Relaxed structures from a DFT study of these cases:
- tricarbonyl(2,3-dimethylbutadiene)ruthenium adsorbed on a full inhibitor layer of butylphosphonic acid (bound by BuPO3H2 + OH* → PC4H10O3* + H2O; 3.4 per nm²) on amorphous SiO2 with 4.1 OH per nm²
- the reaction [C4H10O3P]* + Ru(dmbd)(CO)3 → [C4H10O3P]Ru(dmbd)(CO)2* + CO (Ru(dmbd)(CO)3 = tricarbonyl(2,3-dimethylbutadiene)ruthenium) at a full inhibitor layer of butylphosphonic acid (bound by BuPO3H2 + OH* → PC4H10O3* + H2O; 3.4 per nm²) on amorphous SiO2 with 4.1 OH per nm²
- the reaction Ru(dmbd)(CO)3 → Ru(dmbd)(CO)2* + CO (Ru(dmbd)(CO)3 = tricarbonyl(2,3-dimethylbutadiene)ruthenium) at a full inhibitor layer of butylphosphonic acid (bound by BuPO3H2 + OH* → PC4H10O3* + H2O; 3.4 per nm²) on amorphous SiO2 with 4.1 OH per nm²
- the reaction O-H* + Ru(dmbd)(CO)3 → O-Ru(CO)3(dmbd·H)* (Ru(dmbd)(CO)3 = tricarbonyl(2,3-dimethylbutadiene)ruthenium) at a full inhibitor layer of butylphosphonic acid (bound by BuPO3H2 + OH* → PC4H10O3* + H2O; 3.4 per nm²) on amorphous SiO2 with 4.1 OH per nm²
- tricarbonyl(2,3-dimethylbutadiene)ruthenium adsorbed on a full inhibitor layer of butylphosphonic acid (bound by BuPO3H2 + OH* → PC4H10O3* + H2O; 3.4 per nm²), less one molecule per cell, on amorphous SiO2 with 4.1 OH per nm²
- the reaction [C4H10O3P]* + Ru(dmbd)(CO)3 → [C4H10O3P]Ru(dmbd)(CO)2* + CO (Ru(dmbd)(CO)3 = tricarbonyl(2,3-dimethylbutadiene)ruthenium) at a full inhibitor layer of butylphosphonic acid (bound by BuPO3H2 + OH* → PC4H10O3* + H2O; 3.4 per nm²), less one molecule per cell, on amorphous SiO2 with 4.1 OH per nm²
- the reaction O-H* + Ru(dmbd)(CO)3 → O-Ru(CO)3(dmbd·H)* (Ru(dmbd)(CO)3 = tricarbonyl(2,3-dimethylbutadiene)ruthenium) at a full inhibitor layer of butylphosphonic acid (bound by BuPO3H2 + OH* → PC4H10O3* + H2O; 3.4 per nm²), less one molecule per cell, on amorphous SiO2 with 4.1 OH per nm²
- the reaction Ru(dmbd)(CO)3 → Ru(dmbd)(CO)2* + CO (Ru(dmbd)(CO)3 = tricarbonyl(2,3-dimethylbutadiene)ruthenium) at a full inhibitor layer of butylphosphonic acid (bound by BuPO3H2 + OH* → PC4H10O3* + H2O; 3.4 per nm²), less one molecule per cell, on amorphous SiO2 with 4.1 OH per nm²

They can include metastable forms and reference structures, such as a clean host or a free molecule. Learned potentials proposed many of the starting structures, and made any amorphous part.

A slab (C29H67O73P5RuSi29), relaxed in r2SCAN+rVV10 with the first 34 atoms held:
204
Lattice="12.0481 0 0 -0.1842 12.0409 0 0 0 32.5" pbc="T T F"
H 6.495 8.504 6
H 1.397 2.37 6.221
H 5.891 4.253 6.189
H 11.44 11.547 6.236
O 0.269 11.591 6.618
O 0.771 2.226 6.933
O 8.161 3.645 7.092
H 10.633 4.226 7.212
Si 6.606 3.958 7.436
Si 6.571 8.685 7.449
Si 0.771 0.764 7.654
O 7.192 10.182 7.744
H 2.94 4.14 7.884
Si 9.444 3.98 8.027
O 5.941 2.668 8.148
O 7.549 7.546 8.092
O 5.076 8.57 8.086
O 2.237 0.405 8.21
O 6.488 5.182 8.481
O 9.145 0.083 8.704
O 11.695 0.874 8.784
O 9.067 5.368 8.81
O 3.884 10.753 8.875
O 9.703 2.679 8.951
Si 7.654 6.183 8.968
Si 7.948 10.878 9.001
Si 3.326 0.06 9.347
Si 10.2 1.178 9.301
Si 4.285 9.267 9.312
O 8.806 9.659 9.647
O 2.968 8.441 9.835
O 6.863 11.426 10.101
O 5.329 9.28 10.562
O 2.308 11.819 10.685
Si 2.993 4.302 9.331
O 3.014 5.897 9.468
O 4.475 1.161 9.663
Si 5.351 2.523 9.66
O 4.357 3.74 9.988
O 1.773 3.622 10.155
O 7.304 6.47 10.513
Si 2.855 7.027 10.579
O 6.514 2.672 10.796
O 10.313 1.082 10.901
Si 9.188 9.482 11.218
O 1.411 6.81 11.284
O 10.674 10.018 11.454
O 11.715 3.239 11.567
O 4.13 7.043 11.592
Si 1.278 3.319 11.673
O 9.007 7.972 11.749
Si 7.093 11.485 11.716
O 9.036 3.162 11.792
Si 10.441 2.325 11.947
Si 4.985 8.396 11.925
O 7.897 0.882 12.035
Si 7.591 2.454 11.984
Si 7.68 7.062 11.958
Si 1.996 0.316 12.117
O 8.172 10.369 12.103
O 1.99 1.947 12.206
O 0.296 11.877 12.264
O 6.417 7.933 12.532
O 1.643 4.587 12.648
Si 1.128 6.128 12.729
Si 11.459 10.624 12.723
O 5.868 11.311 12.773
O 4.01 9.259 12.89
O 8.048 5.869 12.971
O 11.625 6.2 13.241
O 0.376 9.402 13.167
O 2.699 11.61 13.253
O 10.724 1.744 13.408
O 7.038 2.812 13.491
H 5.642 4.238 13.638
O 1.873 7.154 13.765
O 5.287 5.106 13.898
Si 3.333 10.287 13.95
O 10.464 11.197 13.868
Si 1.109 8.508 14.294
Si 5.877 11.371 14.418
Si 10.255 0.618 14.476
Si 8.512 5.565 14.486
O 9.27 4.157 14.597
O 8.685 0.922 14.669
H 4.361 7.305 14.73
Si 7.402 1.877 14.81
Si 11.234 6.56 14.789
O 6.162 0.844 14.943
O 9.618 6.718 14.941
O 2.26 9.481 14.877
O 7.058 10.418 14.973
O 4.481 10.784 14.956
O -0.092 7.958 15.249
P 5.617 5.445 15.413
O 7.197 5.711 15.448
H 9.63 3.981 15.518
O 11.852 5.386 15.717
C 4.818 7.03 15.684
H 8.733 8.075 15.732
O 11.066 0.984 15.82
H 5.594 7.767 15.905
O 7.51 2.784 16.143
H 0.769 11.113 16.138
O 7.963 8.459 16.189
P 7.91 10.036 16.264
O 9.223 10.697 16.267
O 5.207 4.392 16.361
H 3.069 6.148 16.605
H 3.162 7.902 16.724
C 3.754 6.982 16.79
H 11.401 10.373 16.889
O 10.213 4.037 17.051
C 0.181 11.064 17.061
P 11.669 0.638 17.236
P 11.461 4.843 17.178
H 2.92 11.171 17.245
H 5.221 2.879 17.288
O 0.639 1.666 17.594
H 0.63 3.046 17.627
H 5.947 9.753 17.574
P 7.243 2.459 17.684
O 0.655 4.107 17.698
H 10.511 6.946 17.718
C 6.891 10.294 17.706
O 5.7 2.157 17.76
H 6.671 11.362 17.781
H 7.287 4.814 17.905
H 0.204 6.904 17.99
H 9.587 0.873 18.1
C 11.322 6.346 18.149
H 1.231 9.53 18.117
O 8.031 1.292 18.15
H 4.999 6.003 18.246
C 4.324 6.863 18.199
C 1.086 10.614 18.213
C 2.448 11.3 18.227
O 10.511 0.514 18.258
H 2.497 0.334 18.362
H 4.931 7.75 18.42
C 7.555 3.984 18.563
H 8.635 4.029 18.715
H 7.926 8.761 18.821
C 7.647 9.813 18.952
H 8.582 10.379 19.034
H 2.66 5.782 19.068
H 3.579 9.688 19.142
C 3.227 6.7 19.243
H 2.524 7.539 19.21
H 0.581 10.769 19.174
C 3.366 10.749 19.305
H 4.315 11.285 19.322
C 11.083 6.126 19.64
H 5.709 4.034 19.688
H 11.378 2.87 19.784
H 10.15 5.572 19.781
C 6.785 4.066 19.883
H 6.895 6.207 20.03
H 10.21 8.063 19.989
H 0.938 1.714 20.072
H 11.881 5.502 20.051
H 5.9 9.418 20.147
C 6.85 9.955 20.242
H 3.633 6.654 20.255
H -0.105 7.996 20.259
H 2.914 10.84 20.297
C 11.009 7.441 20.41
H 6.593 11.009 20.396
H 7.009 3.19 20.502
C 10.728 2.765 20.645
H 9.881 3.444 20.646
H 8.612 0.599 20.67
C 7.121 5.336 20.658
H 8.2 5.369 20.849
C 0.835 1.191 21.015
C 10.474 1.461 21.196
H 11.084 10.582 21.205
H 1.714 0.63 21.313
H 7.846 8.357 21.315
C 11.614 0.632 21.391
C 7.626 9.421 21.437
H 8.581 9.94 21.547
C 9.084 1.04 21.555
H 8.485 1.906 21.84
H 5.286 5.399 21.813
O 1.85 4.822 21.904
C 10.771 7.223 21.898
C 6.366 5.429 21.976
C 11.34 11.302 21.992
C 1.105 3.984 22.15
H 9.841 6.677 22.074
H 11.582 6.641 22.341
H 9.046 0.314 22.366
H 10.705 8.17 22.437
H 7.069 9.542 22.368
H 0.252 11.001 22.411
Ru 11.932 2.554 22.469
H 6.6 6.353 22.507
H 6.624 4.595 22.633
H 10.583 11.223 22.772
C 10.62 3.481 23.498
C 0.731 1.769 23.997
O 9.792 4.056 24.048
O 1.244 1.274 24.894

A slab (C29H67O73P5RuSi29), relaxed in r2SCAN+rVV10 with the first 34 atoms held:
204
Lattice="12.0481 0 0 -0.1842 12.0409 0 0 0 32.5" pbc="T T F"
H 6.495 8.504 6
H 1.397 2.37 6.221
H 5.891 4.253 6.189
H 11.44 11.547 6.236
O 0.269 11.591 6.618
O 0.771 2.226 6.933
O 8.161 3.645 7.092
H 10.633 4.226 7.212
Si 6.606 3.958 7.436
Si 6.571 8.685 7.449
Si 0.771 0.764 7.654
O 7.192 10.182 7.744
H 2.94 4.14 7.884
Si 9.444 3.98 8.027
O 5.941 2.668 8.148
O 7.549 7.546 8.092
O 5.076 8.57 8.086
O 2.237 0.405 8.21
O 6.488 5.182 8.481
O 9.145 0.083 8.704
O 11.695 0.874 8.784
O 9.067 5.368 8.81
O 3.884 10.753 8.875
O 9.703 2.679 8.951
Si 7.654 6.183 8.968
Si 7.948 10.878 9.001
Si 3.326 0.06 9.347
Si 10.2 1.178 9.301
Si 4.285 9.267 9.312
O 8.806 9.659 9.647
O 2.968 8.441 9.835
O 6.863 11.426 10.101
O 5.329 9.28 10.562
O 2.308 11.819 10.685
Si 2.992 4.302 9.331
O 3.013 5.897 9.468
O 4.475 1.161 9.663
Si 5.35 2.523 9.66
O 4.356 3.74 9.987
O 1.773 3.62 10.154
O 7.304 6.469 10.513
Si 2.855 7.027 10.579
O 6.513 2.675 10.797
O 10.313 1.083 10.901
Si 9.188 9.483 11.218
O 1.412 6.81 11.285
O 10.675 10.016 11.455
O 11.714 3.241 11.565
O 4.131 7.043 11.591
Si 1.278 3.319 11.672
O 9.007 7.972 11.749
Si 7.093 11.486 11.716
O 9.035 3.163 11.792
Si 10.44 2.326 11.945
Si 4.986 8.395 11.925
O 7.895 0.883 12.033
Si 7.589 2.456 11.985
Si 7.68 7.063 11.958
Si 1.996 0.315 12.118
O 8.174 10.371 12.103
O 1.988 1.946 12.206
O 0.297 11.873 12.267
O 6.417 7.934 12.532
O 1.646 4.586 12.647
Si 1.132 6.127 12.73
Si 11.46 10.621 12.726
O 5.87 11.31 12.775
O 4.012 9.258 12.891
O 8.046 5.871 12.973
O 11.629 6.197 13.244
O 0.374 9.398 13.172
O 2.7 11.609 13.253
O 10.727 1.744 13.404
O 7.037 2.813 13.492
H 5.615 4.249 13.652
O 1.878 7.153 13.766
O 5.276 5.121 13.921
O 10.465 11.195 13.871
Si 3.335 10.287 13.95
Si 1.112 8.505 14.297
Si 5.879 11.371 14.42
Si 10.256 0.619 14.473
Si 8.516 5.565 14.486
O 9.271 4.157 14.592
O 8.685 0.92 14.661
Si 7.404 1.876 14.809
Si 11.239 6.555 14.792
H 4.432 7.356 14.766
O 6.163 0.844 14.945
O 9.623 6.717 14.942
O 2.262 9.48 14.878
O 7.058 10.417 14.978
O 4.482 10.784 14.957
O -0.085 7.951 15.254
P 5.625 5.447 15.434
H 9.634 3.974 15.511
O 7.205 5.713 15.453
O 11.853 5.378 15.719
C 4.834 7.032 15.729
H 8.745 8.087 15.733
O 11.067 0.989 15.815
H 5.611 7.745 16.018
O 7.521 2.779 16.144
H 0.8 11.122 16.133
O 7.976 8.466 16.198
P 7.907 10.043 16.273
O 9.213 10.718 16.285
O 5.224 4.388 16.379
H 3.045 6.128 16.552
H 3.129 7.879 16.709
C 3.72 6.959 16.783
H 11.396 10.39 16.825
O 10.221 4.005 17.037
C 0.182 11.063 17.036
P 11.69 0.643 17.221
P 11.459 4.825 17.175
H 5.241 2.87 17.305
H 2.921 11.119 17.329
O 0.677 1.661 17.559
H 0.647 3.035 17.618
H 5.944 9.733 17.576
P 7.266 2.452 17.688
O 0.656 4.099 17.703
H 10.448 6.889 17.737
C 6.879 10.287 17.711
O 5.723 2.149 17.773
H 6.643 11.353 17.786
H 7.327 4.806 17.895
H 0.148 6.918 17.962
H 9.613 0.874 18.098
O 8.055 1.283 18.148
C 11.294 6.324 18.148
H 1.175 9.488 18.087
C 4.23 6.816 18.213
C 1.039 10.57 18.206
O 10.547 0.542 18.263
H 4.902 5.955 18.273
C 2.407 11.238 18.291
H 2.464 0.272 18.437
H 4.827 7.7 18.471
C 7.583 3.979 18.562
H 8.661 4.017 18.724
H 7.943 8.773 18.824
H 2.533 5.722 18.995
C 7.637 9.817 18.96
H 8.557 10.405 19.054
C 3.09 6.638 19.207
H 2.388 7.477 19.155
H 3.477 9.598 19.231
H 0.499 10.706 19.151
C 3.267 10.658 19.402
H 4.22 11.183 19.475
C 11.107 6.104 19.646
H 5.729 4.023 19.674
H 11.276 2.911 19.843
H 10.214 5.497 19.819
C 6.803 4.082 19.874
H 0.84 1.743 20.049
H 11.952 5.532 20.039
H 6.863 6.227 19.962
H 10.133 7.99 20.001
H 5.887 9.372 20.133
H 3.453 6.579 20.234
H 11.872 8.027 20.225
C 6.825 9.928 20.243
C 10.978 7.42 20.407
H 2.768 10.737 20.372
H 6.544 10.975 20.406
H 7.041 3.228 20.518
C 7.107 5.379 20.615
H 8.528 0.615 20.717
C 10.647 2.775 20.715
H 9.801 3.454 20.763
H 8.184 5.444 20.809
C 0.758 1.185 20.973
H 10.987 10.577 21.122
H 1.644 0.612 21.226
C 10.405 1.454 21.227
H 7.844 8.34 21.31
C 11.548 0.616 21.363
C 7.599 9.397 21.441
C 9.023 1.021 21.606
H 8.541 9.936 21.568
H 5.263 5.43 21.754
H 8.434 1.876 21.941
C 6.34 5.491 21.925
C 10.792 7.206 21.903
C 11.284 11.267 21.92
O 1.809 4.777 21.957
H 9.901 6.606 22.108
C 1.068 3.934 22.196
H 11.648 6.68 22.331
H 0.211 10.943 22.287
H 9.005 0.265 22.39
H 6.547 6.435 22.432
H 10.68 8.154 22.432
H 7.029 9.496 22.367
Ru 11.898 2.498 22.499
H 6.613 4.683 22.607
H 10.561 11.169 22.73
C 10.614 3.392 23.592
C 0.736 1.648 23.967
O 9.801 3.949 24.181
O 1.271 1.106 24.824

A slab (C20H57O70P5Si29), relaxed in r2SCAN+rVV10 with the first 34 atoms held:
181
Lattice="12.0481 0 0 -0.1842 12.0409 0 0 0 30" pbc="T T F"
H 6.495 8.504 6
H 1.397 2.37 6.221
H 5.891 4.253 6.189
H 11.44 11.547 6.236
O 0.269 11.591 6.618
O 0.771 2.226 6.933
O 8.161 3.645 7.092
H 10.633 4.226 7.212
Si 6.606 3.958 7.436
Si 6.571 8.685 7.449
Si 0.771 0.764 7.654
O 7.192 10.182 7.744
H 2.94 4.14 7.884
Si 9.444 3.98 8.027
O 5.941 2.668 8.148
O 7.549 7.546 8.092
O 5.076 8.57 8.086
O 2.237 0.405 8.21
O 6.488 5.182 8.481
O 9.145 0.083 8.704
O 11.695 0.874 8.784
O 9.067 5.368 8.81
O 3.884 10.753 8.875
O 9.703 2.679 8.951
Si 7.654 6.183 8.968
Si 7.948 10.878 9.001
Si 3.326 0.06 9.346
Si 10.2 1.178 9.301
Si 4.285 9.267 9.312
O 8.806 9.659 9.647
O 2.968 8.441 9.835
O 6.863 11.426 10.101
O 5.329 9.28 10.562
O 2.308 11.819 10.685
Si 2.991 4.305 9.333
O 3.007 5.899 9.478
O 4.475 1.162 9.663
Si 5.35 2.523 9.66
O 4.357 3.741 9.987
O 1.771 3.63 10.161
O 7.302 6.474 10.511
Si 2.846 7.031 10.588
O 6.516 2.668 10.796
O 10.315 1.081 10.902
Si 9.192 9.483 11.216
O 1.404 6.817 11.299
O 10.678 10.023 11.441
O 11.717 3.233 11.577
O 4.123 7.046 11.6
Si 1.28 3.327 11.68
O 9.01 7.973 11.747
Si 7.097 11.482 11.714
O 9.042 3.156 11.796
Si 4.983 8.398 11.925
O 7.905 0.877 12.036
Si 10.446 2.317 11.957
Si 7.597 2.449 11.98
Si 7.679 7.067 11.956
Si 2.001 0.328 12.115
O 8.177 10.368 12.102
O 2.003 1.959 12.208
O 0.295 11.902 12.253
O 6.415 7.936 12.532
O 1.629 4.595 12.66
Si 1.113 6.136 12.746
Si 11.473 10.635 12.702
O 5.869 11.312 12.764
O 4.006 9.269 12.882
O 8.044 5.873 12.967
O 0.419 9.425 13.116
O 11.614 6.211 13.274
O 2.702 11.625 13.253
O 10.73 1.739 13.422
O 7.046 2.797 13.489
H 5.708 4.199 13.662
O 1.863 7.163 13.78
O 5.309 5.055 13.903
Si 3.335 10.298 13.942
O 10.479 11.187 13.858
Si 1.11 8.536 14.273
Si 5.889 11.355 14.408
Si 10.27 0.601 14.484
Si 8.519 5.579 14.48
O 9.295 4.184 14.58
O 8.701 0.909 14.685
H 4.226 7.195 14.693
Si 7.415 1.862 14.807
Si 11.212 6.623 14.811
O 9.593 6.757 14.944
O 2.261 9.496 14.871
O 7.066 10.382 14.94
O 4.489 10.78 14.948
O 6.183 0.823 14.951
O -0.121 8.039 15.212
P 5.625 5.456 15.405
O 7.205 5.714 15.447
H 9.677 3.982 15.491
C 4.817 7.048 15.6
H 5.587 7.823 15.631
O 11.08 0.925 15.841
O 11.855 5.525 15.801
H 8.639 8.028 15.855
O 7.508 2.8 16.119
H 0.62 10.944 16.126
O 9.227 10.627 16.248
O 7.874 8.449 16.29
P 7.883 10.031 16.267
O 5.204 4.452 16.4
H 3.205 6.264 16.797
C 3.908 7.103 16.834
H 3.314 8.022 16.775
O 10.302 3.924 16.962
H 2.968 10.89 17.047
P 11.568 4.696 17.135
H 11.363 10.233 17.067
C 0.135 10.952 17.107
P 11.633 0.534 17.269
H 5.252 2.974 17.308
O 0.809 3.901 17.351
H 10.691 7.564 17.352
H 0.706 2.838 17.481
H 5.893 9.904 17.555
H 6.633 11.513 17.603
O 0.623 1.52 17.681
P 7.267 2.499 17.669
C 6.842 10.441 17.653
H 2.56 0.319 17.798
O 5.72 2.242 17.781
H 7.388 4.853 17.86
C 2.523 11.292 17.962
H 9.55 0.843 18.112
O 8.033 1.32 18.135
H 5.338 6.225 18.181
C 4.652 7.077 18.165
H 1.313 9.534 18.201
C 1.173 10.621 18.187
O 10.457 0.437 18.271
H 9.518 6.713 18.347
C 10.551 7.078 18.321
H 5.27 7.977 18.257
C 7.647 4.022 18.519
C 11.531 5.913 18.455
H 0.509 6.293 18.527
H 8.731 4.035 18.647
H 8.541 10.608 18.949
H 7.749 9.037 19.024
C 7.563 10.117 18.966
H 4.42 11.6 18.952
H 10.204 9.036 19.13
C 3.475 11.086 19.127
H 0.782 10.89 19.175
H 3.156 6.023 19.319
C 3.695 6.974 19.343
H 2.954 7.779 19.319
H 3.69 10.026 19.288
H 11.351 5.342 19.372
C 10.767 8.139 19.402
H 11.822 8.43 19.395
H 5.835 4.18 19.687
C 6.916 4.141 19.858
H 7.19 6.266 19.994
H 3.052 11.482 20.054
H 6.602 11.645 20.116
C 6.807 10.574 20.206
H 4.221 7.04 20.298
H 5.836 10.072 20.254
H 7.101 3.25 20.468
C 7.363 5.381 20.62
H 8.445 5.327 20.778
C 10.371 7.7 20.804
H 9.307 7.462 20.851
H 10.924 6.817 21.13
H 8.568 10.793 21.449
H 10.564 8.493 21.529
C 7.594 10.298 21.479
H 7.771 9.228 21.607
H 5.572 5.606 21.819
C 6.654 5.543 21.956
H 7.063 10.656 22.362
H 6.979 6.446 22.475
H 6.854 4.692 22.61

A slab (C29H67O73P5RuSi29), relaxed in r2SCAN+rVV10 with the first 34 atoms held:
204
Lattice="12.0481 0 0 -0.1842 12.0409 0 0 0 32.5" pbc="T T F"
H 6.495 8.504 6
H 1.397 2.37 6.221
H 5.891 4.253 6.189
H 11.44 11.547 6.236
O 0.269 11.591 6.618
O 0.771 2.226 6.933
O 8.161 3.645 7.092
H 10.633 4.226 7.212
Si 6.606 3.958 7.436
Si 6.571 8.685 7.449
Si 0.771 0.764 7.654
O 7.192 10.182 7.744
H 2.94 4.14 7.884
Si 9.444 3.98 8.027
O 5.941 2.668 8.148
O 7.549 7.546 8.092
O 5.076 8.57 8.086
O 2.237 0.405 8.21
O 6.488 5.182 8.481
O 9.145 0.083 8.704
O 11.695 0.874 8.784
O 9.067 5.368 8.81
O 3.884 10.753 8.875
O 9.703 2.679 8.951
Si 7.654 6.183 8.968
Si 7.948 10.878 9.001
Si 3.326 0.06 9.347
Si 10.2 1.178 9.301
Si 4.285 9.267 9.312
O 8.806 9.659 9.647
O 2.968 8.441 9.835
O 6.863 11.426 10.101
O 5.329 9.28 10.562
O 2.308 11.819 10.685
Si 2.999 4.302 9.333
O 3.019 5.897 9.466
O 4.475 1.159 9.66
Si 5.354 2.517 9.66
O 4.363 3.737 9.991
O 1.777 3.629 10.163
O 7.288 6.481 10.503
Si 2.849 7.026 10.577
O 6.522 2.639 10.796
O 10.315 1.082 10.907
Si 9.184 9.478 11.217
O 1.398 6.811 11.268
O 10.663 10.035 11.448
O 11.715 3.225 11.571
O 4.122 7.039 11.592
Si 1.277 3.324 11.679
O 9.007 7.965 11.742
Si 7.09 11.472 11.715
O 9.035 3.143 11.805
Si 7.671 7.066 11.948
Si 4.976 8.394 11.921
Si 10.445 2.315 11.966
Si 7.595 2.425 11.989
Si 1.998 0.325 12.116
O 7.917 0.855 12.066
O 8.155 10.346 12.103
O 2.002 1.957 12.209
O 0.292 11.902 12.249
O 6.409 7.932 12.532
O 1.611 4.6 12.653
Si 1.089 6.14 12.714
Si 11.448 10.655 12.71
O 5.849 11.309 12.751
O 8.041 5.852 12.933
O 3.982 9.258 12.868
O 11.579 6.231 13.209
O 0.361 9.432 13.159
O 2.69 11.613 13.257
O 10.729 1.775 13.453
O 7.021 2.776 13.487
H 5.657 4.22 13.523
O 5.295 5.098 13.736
O 1.831 7.164 13.754
O 10.455 11.246 13.843
Si 3.317 10.279 13.941
Si 1.076 8.522 14.282
Si 5.881 11.335 14.396
Si 10.274 0.64 14.517
Si 8.473 5.533 14.452
O 9.216 4.123 14.568
H 4.092 7.17 14.594
O 8.712 0.961 14.782
Si 7.383 1.871 14.826
Si 11.184 6.582 14.762
O 9.567 6.687 14.934
O 2.237 9.48 14.87
O 7.079 10.381 14.903
O 4.488 10.746 14.933
O 6.179 0.797 14.952
O 11.911 7.974 15.224
P 5.546 5.475 15.255
O 7.131 5.676 15.38
C 4.773 7.078 15.444
H 5.542 7.848 15.351
H 9.597 3.945 15.487
O 11.835 5.411 15.662
H 8.569 7.887 15.794
O 11.103 0.887 15.9
O 7.385 2.83 16.127
O 7.777 8.338 16.14
O 9.334 10.349 16.064
O 5.035 4.47 16.205
P 7.937 9.911 16.165
H -0.143 10.562 16.316
H 2.204 11.719 16.356
H 3.471 8.188 16.718
H 3.213 6.448 16.797
C 3.987 7.222 16.754
O 0.718 3.567 16.917
O 10.215 3.94 16.936
P 11.575 4.554 16.973
H 5.051 3.142 17.189
P 11.263 0.419 17.413
H 0.505 2.688 17.387
C 11.875 10.849 17.37
H 10.692 7.356 17.51
H 5.991 9.995 17.477
H 3.901 10.284 17.477
C 2.271 11.694 17.451
H 4.419 11.976 17.505
C 7.009 10.374 17.608
O 5.478 2.416 17.718
P 7.027 2.626 17.666
H 6.949 11.466 17.651
H 2.256 0.669 17.794
H 7.09 4.986 17.838
H 1.551 9.71 17.843
H 11.173 10.153 17.832
H 5.699 7.82 17.918
C 3.669 11.276 17.872
C 4.834 7.155 18.021
C 1.213 10.743 18.004
O 9.885 0.206 18.06
H 9.1 0.859 18.068
O 0.035 1.465 18.121
H 5.231 6.142 18.13
O 7.734 1.452 18.24
H 0.774 6.105 18.224
C 11.814 5.688 18.333
C 7.437 4.162 18.466
H 8.528 4.213 18.492
C 10.766 6.797 18.451
H 9.781 6.35 18.629
H 7.704 8.733 18.831
C 7.628 9.826 18.895
H 8.646 10.212 18.993
H 3.755 11.236 18.959
H 1.137 10.868 19.087
H 11.829 5.066 19.232
H 3.651 8.542 19.193
C 4.035 7.521 19.263
H -0.009 8.293 19.336
H 3.186 6.845 19.393
O 2.592 4.273 19.598
C 11.095 7.789 19.569
H 10.323 8.565 19.576
C 1.827 3.414 19.729
H 10.12 3.255 19.791
H 5.732 4.226 19.792
C 6.825 4.239 19.866
H 7.018 6.374 20.024
H 5.785 9.861 20.005
C 6.817 10.207 20.128
H 4.646 7.457 20.166
H 6.768 11.299 20.2
H 8.922 1.247 20.275
Ru 0.669 2.056 20.308
H 7.107 3.352 20.443
C 2.063 0.843 20.602
C 10.811 3.116 20.62
C 7.273 5.487 20.616
H 8.366 5.475 20.701
H 9.738 11.932 20.8
O 2.92 0.164 20.979
H -0.02 6.465 21.026
C 11.187 7.159 20.952
C 9.579 0.893 21.065
H 11 4.02 21.192
H 10.276 6.607 21.196
C 10.704 1.855 21.315
H 7.456 8.525 21.333
C 7.412 9.615 21.398
C 1.987 9.273 21.527
H 8.431 9.976 21.56
H 11.329 7.924 21.716
H 5.555 5.619 21.929
H 8.983 0.799 21.98
C 6.645 5.578 21.998
C 11.74 1.535 22.218
O 2.897 9.143 22.178
H 6.821 9.874 22.278
C 0.733 2.539 22.352
H 11.187 11.448 22.398
H 0.445 3.573 22.528
H 6.98 6.465 22.538
H 6.905 4.704 22.599
H 1.605 2.245 22.928
C 11.791 0.237 22.966
H 0.586 12.03 23.234
H 11.222 0.321 23.899
